Relaxed structures: Fm-3m BaTe(100) on Fm-3m Mg2Ge(110)

6 cells of BaTe(100) on 5 of Mg2Ge(110), with [01-3] along [1-11]; the film is strained by +1.0% and −4.8% in the plane and +0.7% along its normal. The learned potential PET-MAD placed the film on the substrate, for up to three pairs of terminations. DFT then relaxed up to 6 Å on each side of the interface, with the rest of the substrate held and the rest of the film rigid, and the same atoms of each slab alone.

The interface (36 Ba, 50 Ge, 100 Mg and 36 Te atoms), relaxed in r2SCAN+rVV10:
222
Lattice="-8.9696 6.3425 0 -4.4848 -12.685 0 0 0 56" pbc="T T F"
Mg -4.484 -10.971 7.643
Ge -6.726 -9.513 7.55
Mg -8.969 -8.057 7.646
Mg -4.484 -8.057 7.646
Mg -8.969 -4.629 7.643
Mg -4.484 -4.629 7.643
Ge -11.211 -3.171 7.55
Ge -6.726 -3.171 7.55
Ge -2.241 -3.171 7.55
Mg -8.969 -1.715 7.646
Mg -4.484 -1.715 7.646
Mg -8.969 1.714 7.643
Mg -4.484 1.714 7.643
Ge -6.726 3.172 7.55
Mg -8.969 4.628 7.646
Mg -6.727 -11.073 9.797
Mg -6.726 -7.953 9.796
Ge -8.97 -6.342 9.766
Ge -4.485 -6.342 9.766
Mg -11.212 -4.731 9.797
Mg -6.727 -4.731 9.797
Mg -2.242 -4.731 9.797
Mg -11.211 -1.611 9.796
Mg -6.726 -1.611 9.796
Mg -2.241 -1.611 9.796
Ge -8.97 0 9.766
Ge -4.485 0 9.766
Ge 0 0 9.766
Mg -6.727 1.612 9.797
Mg -6.726 4.732 9.796
Mg -4.485 -11.099 12.063
Ge -6.727 -9.514 12.063
Mg -8.97 -7.928 12.063
Mg -4.485 -7.928 12.063
Mg -8.97 -4.757 12.063
Mg -4.485 -4.757 12.063
Ge -11.212 -3.171 12.063
Ge -6.727 -3.171 12.063
Ge -2.242 -3.171 12.063
Mg -8.97 -1.586 12.063
Mg -4.485 -1.586 12.063
Mg -8.97 1.586 12.063
Mg -4.485 1.586 12.063
Ge -6.727 3.171 12.063
Mg -8.97 4.757 12.063
Mg -6.727 -7.928 14.306
Ge -8.97 -6.342 14.306
Ge -4.485 -6.342 14.306
Mg -11.212 -4.757 14.306
Mg -6.727 -4.757 14.306
Mg -2.242 -4.757 14.306
Mg -11.212 -1.586 14.306
Mg -6.727 -1.586 14.306
Mg -2.242 -1.586 14.306
Ge -8.97 0 14.306
Ge -4.485 0 14.306
Ge 0 0 14.306
Mg -6.727 1.586 14.306
Mg -2.242 1.586 14.306
Mg -6.727 4.757 14.306
Mg -4.485 -11.099 16.548
Ge -6.727 -9.514 16.548
Mg -8.97 -7.928 16.548
Mg -4.485 -7.928 16.548
Mg -8.97 -4.757 16.548
Mg -4.485 -4.757 16.548
Ge -11.212 -3.171 16.548
Ge -6.727 -3.171 16.548
Ge -2.242 -3.171 16.548
Mg -8.97 -1.586 16.548
Mg -4.485 -1.586 16.548
Mg -8.97 1.586 16.548
Mg -4.485 1.586 16.548
Ge -6.727 3.171 16.548
Mg -8.97 4.757 16.548
Mg -6.727 -7.928 18.791
Ge -8.97 -6.342 18.791
Ge -4.485 -6.342 18.791
Mg -11.212 -4.757 18.791
Mg -6.727 -4.757 18.791
Mg -2.242 -4.757 18.791
Mg -11.212 -1.586 18.791
Mg -6.727 -1.586 18.791
Mg -2.242 -1.586 18.791
Ge -8.97 0 18.791
Ge -4.485 0 18.791
Ge 0 0 18.791
Mg -6.727 1.586 18.791
Mg -2.242 1.586 18.791
Mg -6.727 4.757 18.791
Mg -4.485 -11.099 21.033
Ge -6.727 -9.514 21.033
Mg -8.97 -7.928 21.033
Mg -4.485 -7.928 21.033
Mg -8.97 -4.757 21.033
Mg -4.485 -4.757 21.033
Ge -11.212 -3.171 21.033
Ge -6.727 -3.171 21.033
Ge -2.242 -3.171 21.033
Mg -8.97 -1.586 21.033
Mg -4.485 -1.586 21.033
Mg -8.97 1.586 21.033
Mg -4.485 1.586 21.033
Ge -6.727 3.171 21.033
Mg -8.97 4.757 21.033
Ge -13.445 -6.334 23.242
Ge -4.484 -6.344 23.244
Ge -4.492 -0.011 23.242
Mg -11.2 -7.92 23.305
Mg -6.742 -7.909 23.286
Ge -8.969 -6.337 23.26
Mg -11.195 -4.76 23.29
Mg -6.723 -4.769 23.262
Mg -2.227 -4.778 23.285
Mg -11.214 -1.576 23.262
Mg -6.742 -1.585 23.291
Mg -2.21 -1.585 23.265
Ge -8.968 -0.008 23.26
Mg -6.737 1.575 23.304
Mg -2.273 1.583 23.265
Mg -4.597 -11.074 25.453
Ge -6.777 -9.467 25.52
Mg -4.478 -7.906 25.523
Mg -8.907 -4.805 25.538
Mg -4.487 -4.784 25.523
Ge -2.189 -3.223 25.518
Mg -4.37 -1.616 25.452
Mg -9.029 -1.542 25.536
Mg -4.507 1.54 25.528
Mg -8.944 4.797 25.528
Mg -9.047 -7.926 25.573
Ge -6.728 -3.222 25.582
Ge -11.208 -3.126 25.582
Mg -8.887 1.58 25.571
Ge -6.725 3.169 25.656
Mg -11.258 -5.096 27.267
Mg -6.678 -1.253 27.266
Ge -4.481 -6.345 27.676
Mg -2.235 -1.594 27.651
Ge -4.377 -0.068 27.726
Ge -0.104 0.06 27.725
Mg -2.246 1.587 27.653
Mg -6.633 -7.908 27.768
Ge -9.07 -6.472 27.827
Mg -2.327 -4.782 27.767
Ge -8.864 0.125 27.824
Mg -6.82 -4.903 27.965
Mg -11.111 -1.446 27.964
Mg -6.489 1.534 27.986
Mg -6.958 4.803 27.988
Te -5.813 -9.477 30.301
Te -3.138 -3.215 30.308
Ba -11.212 -4.541 30.772
Ba -6.686 -1.813 30.77
Ba -2.227 -0.004 30.838
Ba -8.93 -8.191 30.922
Ba -4.473 -6.349 30.902
Ba -8.989 1.839 30.922
Te -7.603 -4.983 30.978
Te -10.31 -1.368 30.977
Te -5.612 1.354 31.007
Te -7.822 4.981 31.007
Ba -5.593 -9.514 34.327
Te -11.246 -4.315 34.316
Ba -3.343 -3.18 34.328
Te -6.658 -2.037 34.314
Te -2.226 -0.004 34.335
Te -8.889 -8.387 34.409
Te -4.468 -6.347 34.412
Ba -7.804 -5.205 34.401
Ba -10.1 -1.147 34.399
Ba -5.585 1.132 34.414
Te -9.018 2.036 34.409
Ba -7.837 5.201 34.415
Te -5.59 -9.518 37.896
Ba -8.953 -8.46 37.896
Ba -4.469 -6.346 37.896
Te -7.832 -5.289 37.896
Ba -11.196 -4.232 37.896
Te -3.347 -3.175 37.896
Ba -6.711 -2.118 37.896
Te -10.075 -1.061 37.896
Ba -2.226 -0.004 37.896
Te -5.59 1.053 37.896
Ba -8.953 2.11 37.896
Te -7.832 5.282 37.896
Ba -5.59 -9.518 41.43
Te -8.953 -8.46 41.43
Te -4.469 -6.346 41.43
Ba -7.832 -5.289 41.43
Te -11.196 -4.232 41.43
Ba -3.347 -3.175 41.43
Te -6.711 -2.118 41.43
Ba -10.075 -1.061 41.43
Te -2.226 -0.004 41.43
Ba -5.59 1.053 41.43
Te -8.953 2.11 41.43
Ba -7.832 5.282 41.43
Te -5.586 -9.515 44.942
Te -7.828 -5.287 44.942
Te -3.343 -3.173 44.942
Te -10.07 -1.059 44.942
Te -5.586 1.055 44.942
Te -7.828 5.284 44.942
Ba -8.948 -8.461 44.965
Ba -4.463 -6.347 44.965
Ba -11.19 -4.233 44.965
Ba -6.705 -2.118 44.965
Ba -2.22 -0.004 44.965
Ba -8.948 2.11 44.965
Ba -5.582 -9.52 48.38
Ba -7.824 -5.291 48.38
Ba -3.339 -3.177 48.38
Ba -10.067 -1.063 48.38
Ba -5.582 1.051 48.38
Ba -7.824 5.28 48.38
Te -8.943 -8.462 48.469
Te -4.458 -6.347 48.469
Te -11.186 -4.233 48.469
Te -6.701 -2.119 48.469
Te -2.216 -0.005 48.469
Te -8.943 2.109 48.469

The strained slab of Fm-3m BaTe(100) alone (36 Ba and 36 Te atoms), relaxed in r2SCAN+rVV10:
72
Lattice="-8.9696 6.3425 0 -4.4848 -12.685 0 0 0 30.72" pbc="T T F"
Te -5.578 -9.512 6.554
Ba -8.943 -8.455 6.644
Ba -4.458 -6.341 6.644
Te -7.82 -5.284 6.554
Ba -11.185 -4.227 6.644
Te -3.335 -3.169 6.554
Ba -6.7 -2.113 6.644
Te -10.062 -1.055 6.554
Ba -2.216 0.001 6.644
Te -5.578 1.059 6.554
Ba -8.943 2.115 6.644
Te -7.82 5.287 6.554
Ba -5.583 -9.511 10.057
Te -8.946 -8.454 10.081
Te -4.462 -6.339 10.081
Ba -7.826 -5.283 10.057
Te -11.189 -4.225 10.081
Ba -3.341 -3.169 10.057
Te -6.704 -2.111 10.081
Ba -10.068 -1.055 10.057
Te -2.219 0.003 10.081
Ba -5.583 1.059 10.057
Te -8.946 2.117 10.081
Ba -7.826 5.288 10.057
Te -5.586 -9.51 13.592
Ba -8.949 -8.453 13.592
Ba -4.465 -6.339 13.592
Te -7.828 -5.282 13.592
Ba -11.192 -4.225 13.592
Te -3.343 -3.168 13.592
Ba -6.707 -2.111 13.592
Te -10.071 -1.054 13.592
Ba -2.222 0.003 13.592
Te -5.586 1.06 13.592
Ba -8.949 2.117 13.592
Te -7.828 5.289 13.592
Ba -5.586 -9.51 17.126
Te -8.949 -8.453 17.126
Te -4.465 -6.339 17.126
Ba -7.828 -5.282 17.126
Te -11.192 -4.225 17.126
Ba -3.343 -3.168 17.126
Te -6.707 -2.111 17.126
Ba -10.071 -1.054 17.126
Te -2.222 0.003 17.126
Ba -5.586 1.06 17.126
Te -8.949 2.117 17.126
Ba -7.828 5.289 17.126
Te -5.582 -9.508 20.638
Te -7.824 -5.28 20.638
Te -3.339 -3.166 20.638
Te -10.066 -1.052 20.638
Te -5.582 1.062 20.638
Te -7.824 5.291 20.638
Ba -8.944 -8.454 20.662
Ba -4.459 -6.34 20.662
Ba -11.186 -4.226 20.662
Ba -6.701 -2.111 20.662
Ba -2.216 0.003 20.662
Ba -8.944 2.117 20.662
Ba -5.578 -9.513 24.076
Ba -7.82 -5.284 24.076
Ba -3.335 -3.17 24.076
Ba -10.063 -1.056 24.076
Ba -5.578 1.058 24.076
Ba -7.82 5.287 24.076
Te -8.939 -8.455 24.166
Te -4.454 -6.34 24.166
Te -11.182 -4.226 24.166
Te -6.697 -2.112 24.166
Te -2.212 0.002 24.166
Te -8.939 2.116 24.166
